Relaxed crystal structures

Ba3CuZn3 (C2/m), relaxed in r2SCAN+rVV10:
{"group": "C2/m", "cell": {"a": 11.814, "b": 4.547, "c": 16.423, "beta": 109.12}, "sites": [["Ba", "4i", 0.0156, 0, 0.3944], ["Ba", "4i", 0.1062, 0, 0.9186], ["Ba", "4i", 0.2508, 0, 0.2402], ["Cu", "4i", 0.2731, 0, 0.6066], ["Zn", "4i", 0.3064, 0, 0.4612], ["Zn", "4i", 0.4064, 0, 0.9207], ["Zn", "4i", 0.4437, 0, 0.7542]]}

TiCu3Zn (Cmcm), relaxed in r2SCAN+rVV10:
{"group": "Cmcm", "cell": {"a": 4.282, "b": 13.744, "c": 4.286}, "sites": [["Ti", "4c", 0, 0.1467, 0.25], ["Cu", "4c", 0, 0.5437, 0.25], ["Cu", "4c", 0, 0.7508, 0.25], ["Cu", "4c", 0, 0.9524, 0.25], ["Zn", "4c", 0, 0.3519, 0.25]]}

Ba2CuZn (P63/mmc), relaxed in r2SCAN+rVV10:
{"group": "P6_3/mmc", "cell": {"a": 4.505, "c": 16.779}, "sites": [["Ba", "4f", "1/3", "2/3", 0.624], ["Cu", "2b", 0, 0, 0.25], ["Zn", "2c", "1/3", "2/3", 0.25]]}

Ni3Cu4Zn (C2/m), relaxed in r2SCAN+rVV10:
{"group": "C2/m", "cell": {"a": 16.361, "b": 2.511, "c": 4.312, "beta": 94.85}, "sites": [["Ni", "2a", 0, 0, 0], ["Ni", "4i", 0.3768, 0, 0.1249], ["Cu", "4i", 0.1267, 0, 0.3715], ["Cu", "4i", 0.2484, 0, 0.7527], ["Zn", "2d", 0, 0.5, 0.5]]}

Ba3CuZn3 (Imm2), relaxed in r2SCAN+rVV10:
{"group": "Imm2", "cell": {"a": 4.627, "b": 4.666, "c": 20.104}, "sites": [["Ba", "2b", 0, 0.5, 0], ["Ba", "2a", 0, 0, 0.185], ["Ba", "2a", 0, 0, 0.8247], ["Cu", "2b", 0, 0.5, 0.4368], ["Zn", "2b", 0, 0.5, 0.5623], ["Zn", "2a", 0, 0, 0.3777], ["Zn", "2a", 0, 0, 0.6285]]}

Sr2CuZn2 (Cmcm), relaxed in r2SCAN+rVV10:
{"group": "Cmcm", "cell": {"a": 4.385, "b": 26.939, "c": 4.439}, "sites": [["Sr", "4c", 0, 0.4304, 0.25], ["Sr", "4c", 0, 0.7005, 0.25], ["Zn", "4c", 0, 0.0245, 0.25], ["Cu", "4c", 0, 0.1166, 0.25], ["Zn", "4c", 0, 0.8385, 0.25]]}

TiCu3Ag (Pnma), no spin, relaxed in r2SCAN+rVV10:
{"group": "Pnma", "cell": {"a": 4.54, "b": 4.415, "c": 13.304}, "sites": [["Ti", "4c", 0.3216, 0.25, 0.3978], ["Ag", "4c", 0.3181, 0.25, 0.6033], ["Cu", "4c", 0.3297, 0.25, -0.0007], ["Cu", "4c", 0.3362, 0.25, 0.2048], ["Cu", "4c", 0.3259, 0.25, 0.7985]]}
